Relaxed structures from a DFT study of interstitial K at the Frank partial of interstitial type in Si (Fd-3m)

They can include metastable forms and reference structures, such as a clean host or a free molecule. Learned potentials proposed many of the starting structures, and made any amorphous part.

The defect in the dipole's cell (KSi624, charge +1), relaxed in r2SCAN:
625
Lattice="20.0514 -20.3168 -0.0005 20.2121 20.3168 -0.0013 0 0 15.3992" pbc="T T T"
Si 25.352 -12.396 0.01
Si 25.37 -10.054 0.038
Si 18.648 -9.762 0.016
Si 14.118 -9.167 0.008
Si 20.898 -9.009 0.027
Si 14.136 -6.775 0.04
Si 23.313 5.932 0.039
Si 25.542 6.821 0.031
Si 18.797 9.019 0.024
Si 25.572 9.208 0.002
Si 21.042 9.778 0.007
Si 14.33 10.033 0.04
Si 14.358 12.372 0.009
Si 27.653 -9.532 0.073
Si 27.666 -7.152 0.076
Si 20.929 -6.657 0.055
Si 29.967 -6.716 0.099
Si 23.212 -5.965 0.061
Si 16.371 -5.902 0.057
Si 23.247 -3.585 0.075
Si 16.38 -3.522 0.101
Si 25.535 -2.869 0.067
Si 11.799 -2.813 0.114
Si 18.656 -2.74 0.099
Si 21.017 2.757 0.092
Si 14.156 2.886 0.146
Si 16.44 3.599 0.114
Si 23.29 3.553 0.07
Si 16.489 5.973 0.077
Si 9.773 6.556 0.113
Si 18.765 6.669 0.056
Si 12.043 7.114 0.088
Si 12.051 9.484 0.061
Si 29.994 -4.375 0.154
Si 18.694 -0.368 0.168
Si 20.964 0.385 0.153
Si 9.75 4.161 0.164
Si 14.167 0.467 0.261
Si 11.907 -0.298 0.418
Si 8.303 -1.336 1.481
Si 6.016 -1.134 1.611
Si 5.949 1.127 1.668
Si 19.74 -19.146 1.785
Si 6.389 -4.762 1.846
Si 8.506 -3.632 1.842
Si 35.929 -1.972 1.813
Si 33.83 -1.156 1.78
K 28.07 0.503 1.825
Si 33.65 1.103 1.784
Si 31.339 1.236 1.761
Si 3.839 1.958 1.76
Si 37.802 1.976 1.785
Si 22.135 16.016 1.844
Si 22.096 18.356 1.753
Si 19.95 19.161 1.784
Si 24.111 -16.059 1.878
Si 17.553 -15.998 1.867
Si 19.749 -15.202 1.873
Si 26.436 -13.254 1.934
Si 13.064 -13.229 1.889
Si 19.753 -12.869 1.906
Si 15.252 -12.244 1.904
Si 21.989 -12.137 1.918
Si 15.271 -9.882 1.931
Si 22.018 -9.799 1.949
Si 10.812 -9.575 1.898
Si 17.502 -9.021 1.944
Si 10.858 -7.196 1.89
Si 33.371 -4.78 1.909
Si 35.656 -4.268 1.885
Si 28.936 -3.054 1.941
Si 26.756 3.585 1.942
Si 31.136 3.588 1.87
Si 6.354 4.739 1.897
Si 33.268 4.751 1.868
Si 26.737 6.044 1.931
Si 28.851 7.213 1.893
Si 22.19 9.041 1.933
Si 28.89 9.594 1.893
Si 17.685 9.814 1.947
Si 24.415 9.907 1.92
Si 17.714 12.147 1.916
Si 24.43 12.261 1.888
Si 19.943 12.887 1.896
Si 13.284 13.215 1.94
Si 26.615 13.23 1.869
Si 19.944 15.217 1.865
Si 28.741 -10.45 2.004
Si 24.296 -9.168 1.963
Si 31.053 -7.611 1.999
Si 24.335 -6.797 1.984
Si 17.525 -6.657 1.976
Si 26.622 -6.166 1.996
Si 12.98 -6.034 1.968
Si 19.791 -5.878 1.984
Si 26.659 -3.74 2.001
Si 12.966 -3.597 2.028
Si 19.822 -3.512 2.013
Si 22.118 -2.782 2.01
Si 15.226 -2.741 2.033
Si 22.196 -0.407 2.038
Si 24.507 0.38 2.023
Si 17.585 2.795 2.039
Si 24.483 2.771 1.981
Si 19.871 3.533 2.014
Si 19.907 5.896 1.982
Si 13.105 6.194 2.024
Si 22.167 6.68 1.963
Si 15.384 6.816 1.999
Si 8.687 7.489 2.022
Si 15.414 9.176 1.969
Si 10.976 10.36 1.999
Si 17.558 0.42 2.096
Si 10.783 3.154 2.123
Si 13.062 3.791 2.062
Si 15.295 -0.346 2.158
Si 10.868 0.719 2.417
Si 8.821 -0.064 3.343
Si 5.038 -1.922 3.558
Si 7.145 1.597 3.588
Si 20.75 -18.34 3.715
Si 32.683 -1.652 3.713
Si 2.885 -1.153 3.67
Si 36.888 -1.149 3.741
Si 30.99 -0.034 3.73
Si 2.838 1.159 3.686
Si 36.828 1.164 3.715
Si 34.675 1.933 3.677
Si 18.967 18.353 3.727
Si 20.825 -15.998 3.794
Si 23.042 -15.259 3.806
Si 16.456 -15.229 3.794
Si 16.429 -12.907 3.825
Si 23.076 -12.945 3.84
Si 18.643 -12.096 3.834
Si 11.959 -10.23 3.826
Si 9.709 -6.541 3.804
Si 29.966 -4.29 3.831
Si 5.185 -4.211 3.761
Si 9.728 -4.151 3.788
Si 32.275 -3.928 3.825
Si 7.436 3.883 3.818
Si 29.979 4.185 3.831
Si 34.496 4.226 3.786
Si 29.991 6.572 3.824
Si 32.126 7.723 3.819
Si 25.583 9.182 3.833
Si 27.742 10.251 3.816
Si 21.053 12.118 3.823
Si 27.787 12.616 3.796
Si 16.63 12.945 3.843
Si 23.261 12.935 3.805
Si 16.665 15.257 3.814
Si 23.228 15.253 3.773
Si 18.875 16.011 3.79
Si 25.355 -12.388 3.859
Si 25.376 -10.044 3.885
Si 18.654 -9.755 3.865
Si 27.659 -9.515 3.921
Si 14.12 -9.165 3.858
Si 20.905 -9.001 3.876
Si 27.683 -7.13 3.919
Si 14.139 -6.773 3.889
Si 29.977 -6.66 3.903
Si 20.938 -6.648 3.905
Si 23.222 -5.953 3.912
Si 16.375 -5.9 3.904
Si 23.26 -3.572 3.935
Si 16.387 -3.52 3.947
Si 25.551 -2.853 3.944
Si 18.668 -2.738 3.943
Si 29.074 -1.362 3.93
Si 21.039 2.752 3.93
Si 23.317 3.538 3.913
Si 23.327 5.918 3.881
Si 16.488 5.973 3.926
Si 18.764 6.67 3.902
Si 25.566 6.781 3.86
Si 18.797 9.02 3.873
Si 12.048 9.491 3.937
Si 21.041 9.778 3.852
Si 14.329 10.035 3.895
Si 14.357 12.374 3.87
Si 11.797 -2.814 3.962
Si 18.732 -0.367 3.989
Si 21.023 0.38 3.965
Si 14.155 2.885 3.994
Si 27.899 2.908 4.009
Si 16.439 3.599 3.96
Si 9.749 4.162 4.013
Si 9.772 6.557 3.963
Si 12.041 7.119 3.952
Si 25.55 -0.427 4.088
Si 14.161 0.466 4.106
Si 11.903 -0.298 4.265
Si 27.739 0.444 4.704
Si 8.301 -1.336 5.329
Si 6.015 -1.133 5.46
Si 5.943 1.127 5.519
Si 19.751 -19.143 5.646
Si 33.824 -1.131 5.645
Si 33.766 1.132 5.609
Si 31.498 1.366 5.563
Si 3.833 1.96 5.612
Si 22.104 18.358 5.611
Si 19.961 19.164 5.648
Si 24.112 -16.057 5.727
Si 17.555 -15.992 5.717
Si 19.751 -15.198 5.723
Si 13.084 -13.205 5.743
Si 10.811 -9.573 5.749
Si 10.858 -7.194 5.739
Si 6.388 -4.763 5.693
Si 35.643 -4.262 5.735
Si 8.505 -3.632 5.69
Si 35.919 -1.968 5.675
Si 37.816 1.982 5.652
Si 31.196 3.665 5.741
Si 6.356 4.744 5.746
Si 33.314 4.786 5.73
Si 28.887 9.6 5.745
Si 24.432 12.258 5.726
Si 19.945 12.886 5.746
Si 26.616 13.229 5.715
Si 19.947 15.216 5.716
Si 22.137 16.018 5.694
Si 26.439 -13.247 5.784
Si 19.756 -12.866 5.756
Si 15.267 -12.23 5.755
Si 21.992 -12.134 5.768
Si 15.277 -9.873 5.781
Si 22.021 -9.796 5.798
Si 24.299 -9.163 5.811
Si 17.506 -9.017 5.793
Si 24.335 -6.793 5.833
Si 17.525 -6.655 5.825
Si 26.624 -6.166 5.845
Si 12.98 -6.033 5.816
Si 19.789 -5.878 5.833
Si 33.349 -4.763 5.759
Si 28.907 -3.031 5.792
Si 19.871 3.531 5.849
Si 19.908 5.894 5.823
Si 26.701 6.088 5.818
Si 22.167 6.68 5.799
Si 15.383 6.816 5.849
Si 28.836 7.223 5.754
Si 22.191 9.041 5.774
Si 15.414 9.177 5.821
Si 17.685 9.814 5.797
Si 24.418 9.902 5.75
Si 17.716 12.147 5.769
Si 13.272 13.232 5.794
Si 28.741 -10.437 5.851
Si 31.021 -7.515 5.862
Si 26.638 -3.743 5.86
Si 12.967 -3.597 5.875
Si 19.819 -3.515 5.865
Si 22.107 -2.779 5.868
Si 15.228 -2.741 5.878
Si 22.111 -0.403 5.923
Si 17.566 0.418 5.919
Si 17.585 2.794 5.879
Si 24.445 2.773 5.861
Si 26.689 3.661 5.893
Si 13.062 3.788 5.911
Si 13.105 6.19 5.877
Si 8.692 7.499 5.871
Si 10.96 10.424 5.858
Si 15.3 -0.347 5.992
Si 24.37 0.38 5.96
Si 10.782 3.154 5.971
Si 10.865 0.719 6.264
Si 28.806 -0.638 6.616
Si 8.82 -0.063 7.191
Si 5.045 -1.923 7.41
Si 30.906 0.092 7.396
Si 7.144 1.599 7.437
Si 32.575 -1.594 7.532
Si 2.894 -1.152 7.525
Si 2.839 1.16 7.543
Si 20.751 -18.338 7.578
Si 20.828 -15.995 7.645
Si 5.187 -4.212 7.611
Si 9.728 -4.148 7.636
Si 36.882 -1.146 7.598
Si 36.837 1.167 7.584
Si 34.689 1.939 7.55
Si 27.786 12.624 7.646
Si 23.264 12.932 7.649
Si 23.231 15.251 7.619
Si 18.872 16.01 7.639
Si 18.962 18.351 7.583
Si 23.045 -15.256 7.655
Si 16.468 -15.225 7.651
Si 16.433 -12.904 7.677
Si 23.079 -12.941 7.69
Si 25.359 -12.382 7.709
Si 18.646 -12.095 7.685
Si 11.956 -10.23 7.677
Si 25.379 -10.037 7.736
Si 18.654 -9.755 7.715
Si 14.118 -9.166 7.708
Si 20.903 -9.003 7.726
Si 14.136 -6.774 7.738
Si 9.71 -6.537 7.653
Si 32.273 -3.882 7.675
Si 7.437 3.884 7.667
Si 29.958 4.182 7.675
Si 34.514 4.232 7.65
Si 23.304 5.939 7.733
Si 29.985 6.57 7.674
Si 18.764 6.668 7.746
Si 25.526 6.845 7.714
Si 32.123 7.723 7.668
Si 18.798 9.018 7.72
Si 25.564 9.223 7.687
Si 21.042 9.778 7.698
Si 14.327 10.04 7.743
Si 27.738 10.262 7.667
Si 21.055 12.117 7.67
Si 14.352 12.381 7.717
Si 16.627 12.948 7.693
Si 16.659 15.261 7.661
Si 27.664 -9.506 7.771
Si 27.666 -7.117 7.774
Si 20.932 -6.652 7.754
Si 29.926 -6.525 7.772
Si 23.214 -5.96 7.762
Si 16.371 -5.903 7.753
Si 29.95 -4.095 7.779
Si 23.25 -3.582 7.791
Si 16.38 -3.524 7.796
Si 25.537 -2.859 7.811
Si 11.798 -2.814 7.81
Si 18.656 -2.741 7.793
Si 18.674 -0.369 7.843
Si 20.932 0.386 7.819
Si 21.002 2.758 7.783
Si 14.155 2.882 7.84
Si 27.86 2.891 7.836
Si 16.438 3.597 7.803
Si 23.269 3.561 7.765
Si 16.489 5.971 7.772
Si 9.773 6.559 7.811
Si 12.04 7.128 7.796
Si 12.043 9.507 7.775
Si 25.479 -0.436 7.932
Si 14.165 0.464 7.947
Si 9.75 4.163 7.863
Si 11.906 -0.299 8.108
Si 27.685 0.408 8.36
Si 8.307 -1.334 9.18
Si 6.021 -1.133 9.312
Si 5.948 1.127 9.371
Si 33.673 1.138 9.436
Si 31.384 1.34 9.377
Si 19.744 -19.145 9.509
Si 6.391 -4.76 9.544
Si 8.508 -3.63 9.54
Si 35.856 -1.953 9.506
Si 33.744 -1.123 9.472
Si 3.839 1.961 9.466
Si 37.806 1.979 9.524
Si 22.139 16.011 9.544
Si 22.108 18.353 9.461
Si 19.965 19.162 9.497
Si 24.113 -16.056 9.578
Si 17.561 -15.995 9.571
Si 19.755 -15.2 9.576
Si 13.079 -13.21 9.591
Si 26.439 -13.247 9.633
Si 19.753 -12.869 9.607
Si 15.263 -12.233 9.604
Si 21.988 -12.14 9.618
Si 15.273 -9.876 9.63
Si 22.013 -9.804 9.649
Si 10.81 -9.569 9.598
Si 17.502 -9.02 9.643
Si 10.857 -7.192 9.589
Si 33.348 -4.751 9.601
Si 35.639 -4.255 9.58
Si 31.178 3.654 9.579
Si 6.357 4.744 9.596
Si 33.302 4.78 9.579
Si 26.676 6.134 9.641
Si 28.831 7.232 9.599
Si 22.184 9.051 9.627
Si 28.885 9.607 9.594
Si 17.688 9.811 9.645
Si 24.404 9.928 9.605
Si 17.717 12.146 9.616
Si 24.427 12.276 9.58
Si 19.947 12.884 9.595
Si 13.263 13.243 9.635
Si 26.617 13.233 9.566
Si 19.946 15.214 9.565
Si 28.742 -10.438 9.699
Si 24.289 -9.175 9.663
Si 31.008 -7.494 9.685
Si 24.313 -6.81 9.687
Si 17.519 -6.66 9.675
Si 26.594 -6.19 9.703
Si 12.979 -6.034 9.667
Si 19.782 -5.884 9.682
Si 26.619 -3.778 9.73
Si 12.963 -3.598 9.725
Si 19.805 -3.522 9.715
Si 22.09 -2.785 9.718
Si 15.222 -2.744 9.728
Si 22.033 -0.408 9.748
Si 17.57 2.795 9.732
Si 24.408 2.788 9.692
Si 19.848 3.538 9.702
Si 26.641 3.726 9.671
Si 19.896 5.9 9.675
Si 13.107 6.191 9.719
Si 22.151 6.692 9.653
Si 15.386 6.815 9.697
Si 8.693 7.498 9.72
Si 15.415 9.176 9.667
Si 10.958 10.438 9.691
Si 28.885 -3.104 9.811
Si 15.279 -0.349 9.847
Si 17.532 0.419 9.775
Si 24.257 0.389 9.75
Si 10.785 3.154 9.821
Si 13.065 3.787 9.758
Si 10.875 0.717 10.114
Si 28.727 -0.655 10.377
Si 8.829 -0.064 11.042
Si 30.814 0.044 11.232
Si 5.048 -1.923 11.26
Si 7.153 1.598 11.286
Si 20.753 -18.34 11.432
Si 32.522 -1.61 11.376
Si 2.897 -1.154 11.374
Si 36.858 -1.15 11.424
Si 2.841 1.158 11.394
Si 36.77 1.162 11.433
Si 34.599 1.918 11.402
Si 18.944 18.352 11.418
Si 20.827 -15.998 11.498
Si 23.043 -15.259 11.507
Si 16.462 -15.234 11.498
Si 16.426 -12.912 11.526
Si 23.075 -12.946 11.541
Si 18.639 -12.102 11.535
Si 11.955 -10.23 11.526
Si 9.71 -6.536 11.505
Si 5.188 -4.213 11.462
Si 9.729 -4.147 11.488
Si 32.275 -3.906 11.53
Si 7.439 3.884 11.517
Si 29.947 4.179 11.51
Si 34.505 4.219 11.494
Si 29.983 6.569 11.517
Si 25.511 6.868 11.55
Si 32.119 7.722 11.514
Si 25.557 9.24 11.532
Si 27.737 10.266 11.517
Si 21.055 12.117 11.524
Si 27.786 12.626 11.497
Si 16.626 12.949 11.536
Si 23.265 12.931 11.509
Si 16.657 15.262 11.506
Si 23.231 15.25 11.474
Si 18.87 16.01 11.486
Si 25.355 -12.391 11.559
Si 25.373 -10.048 11.586
Si 18.647 -9.761 11.565
Si 27.659 -9.526 11.621
Si 14.116 -9.167 11.558
Si 20.897 -9.01 11.576
Si 27.66 -7.144 11.621
Si 14.133 -6.776 11.589
Si 20.922 -6.659 11.605
Si 29.93 -6.591 11.631
Si 23.202 -5.968 11.616
Si 16.367 -5.905 11.604
Si 23.236 -3.59 11.644
Si 16.373 -3.526 11.647
Si 18.646 -2.743 11.643
Si 20.986 2.76 11.629
Si 27.786 2.983 11.584
Si 23.248 3.569 11.604
Si 23.295 5.947 11.58
Si 16.489 5.972 11.625
Si 18.764 6.669 11.604
Si 12.041 7.125 11.636
Si 18.798 9.018 11.573
Si 12.045 9.503 11.608
Si 21.042 9.779 11.554
Si 14.328 10.039 11.587
Si 14.35 12.381 11.557
Si 29.967 -4.2 11.657
Si 25.52 -2.861 11.655
Si 11.799 -2.813 11.662
Si 18.65 -0.37 11.691
Si 25.325 -0.431 11.678
Si 20.896 0.388 11.661
Si 14.155 2.883 11.693
Si 16.438 3.598 11.661
Si 9.752 4.162 11.712
Si 9.774 6.559 11.66
Si 14.167 0.464 11.808
Si 11.908 -0.298 11.966
Si 27.441 0.567 11.985
Si 8.309 -1.335 13.03
Si 6.022 -1.134 13.162
Si 5.955 1.127 13.218
Si 19.725 -19.146 13.349
Si 35.857 -1.958 13.341
Si 33.739 -1.147 13.298
Si 33.573 1.112 13.3
Si 31.25 1.25 13.256
Si 3.847 1.959 13.312
Si 22.1 18.355 13.304
Si 19.954 19.161 13.334
Si 24.113 -16.058 13.428
Si 17.55 -16.001 13.421
Si 19.746 -15.205 13.426
Si 13.07 -13.226 13.435
Si 10.81 -9.569 13.448
Si 10.857 -7.191 13.44
Si 6.39 -4.762 13.396
Si 35.641 -4.261 13.431
Si 8.508 -3.632 13.391
Si 37.78 1.973 13.359
Si 31.169 3.598 13.408
Si 6.357 4.741 13.446
Si 33.289 4.758 13.415
Si 28.834 7.233 13.444
Si 28.885 9.608 13.443
Si 24.43 12.263 13.439
Si 19.945 12.885 13.445
Si 26.617 13.23 13.42
Si 19.945 15.216 13.413
Si 22.136 16.014 13.394
Si 26.438 -13.251 13.483
Si 19.747 -12.874 13.457
Si 15.255 -12.243 13.453
Si 21.983 -12.145 13.468
Si 15.269 -9.883 13.48
Si 22.009 -9.809 13.498
Si 24.285 -9.185 13.513
Si 17.498 -9.025 13.494
Si 31.026 -7.553 13.53
Si 24.313 -6.821 13.535
Si 17.515 -6.664 13.526
Si 26.597 -6.21 13.546
Si 12.98 -6.033 13.518
Si 19.777 -5.889 13.534
Si 33.354 -4.769 13.456
Si 24.392 2.787 13.521
Si 26.605 3.779 13.46
Si 19.903 5.897 13.532
Si 26.665 6.167 13.472
Si 22.16 6.687 13.513
Si 15.385 6.815 13.547
Si 22.188 9.046 13.483
Si 15.414 9.176 13.514
Si 17.686 9.813 13.495
Si 24.413 9.91 13.47
Si 10.966 10.399 13.535
Si 17.715 12.147 13.462
Si 13.271 13.226 13.484
Si 28.741 -10.448 13.551
Si 26.643 -3.8 13.566
Si 12.965 -3.597 13.578
Si 19.795 -3.527 13.564
Si 22.075 -2.788 13.564
Si 15.225 -2.741 13.583
Si 21.988 -0.413 13.587
Si 17.555 0.42 13.646
Si 24.19 0.382 13.562
Si 17.579 2.795 13.59
Si 19.861 3.535 13.565
Si 13.064 3.787 13.608
Si 13.107 6.19 13.566
Si 8.691 7.491 13.571
Si 28.974 -3.342 13.692
Si 15.293 -0.347 13.708
Si 10.784 3.154 13.672
Si 10.873 0.718 13.967
Si 27.549 0.469 14.387
Si 8.827 -0.065 14.894
Si 29.023 -1.339 15.005
Si 5.042 -1.923 15.107
Si 7.152 1.597 15.138
Si 2.89 -1.154 15.219
Si 30.937 -0.06 15.203
Si 2.843 1.158 15.234
Si 34.574 1.908 15.235
Si 27.85 2.925 15.246
Si 20.755 -18.342 15.265
Si 20.825 -16 15.345
Si 16.447 -15.241 15.349
Si 5.186 -4.212 15.312
Si 9.729 -4.149 15.339
Si 32.647 -1.661 15.269
Si 36.859 -1.152 15.263
Si 25.478 -0.435 15.347
Si 36.755 1.16 15.273
Si 29.965 4.171 15.326
Si 34.485 4.21 15.341
Si 27.787 12.621 15.349
Si 23.229 15.251 15.324
Si 18.872 16.012 15.335
Si 18.946 18.354 15.26
Si 23.041 -15.262 15.356
Si 16.42 -12.917 15.376
Si 23.073 -12.949 15.39
Si 18.635 -12.104 15.385
Si 11.958 -10.232 15.374
Si 9.71 -6.538 15.356
Si 32.281 -3.942 15.391
Si 7.438 3.882 15.368
Si 29.993 6.563 15.358
Si 32.124 7.72 15.36
Si 27.74 10.258 15.371
Si 21.053 12.117 15.374
Si 16.63 12.946 15.386
Si 23.263 12.931 15.36
Si 16.662 15.259 15.354
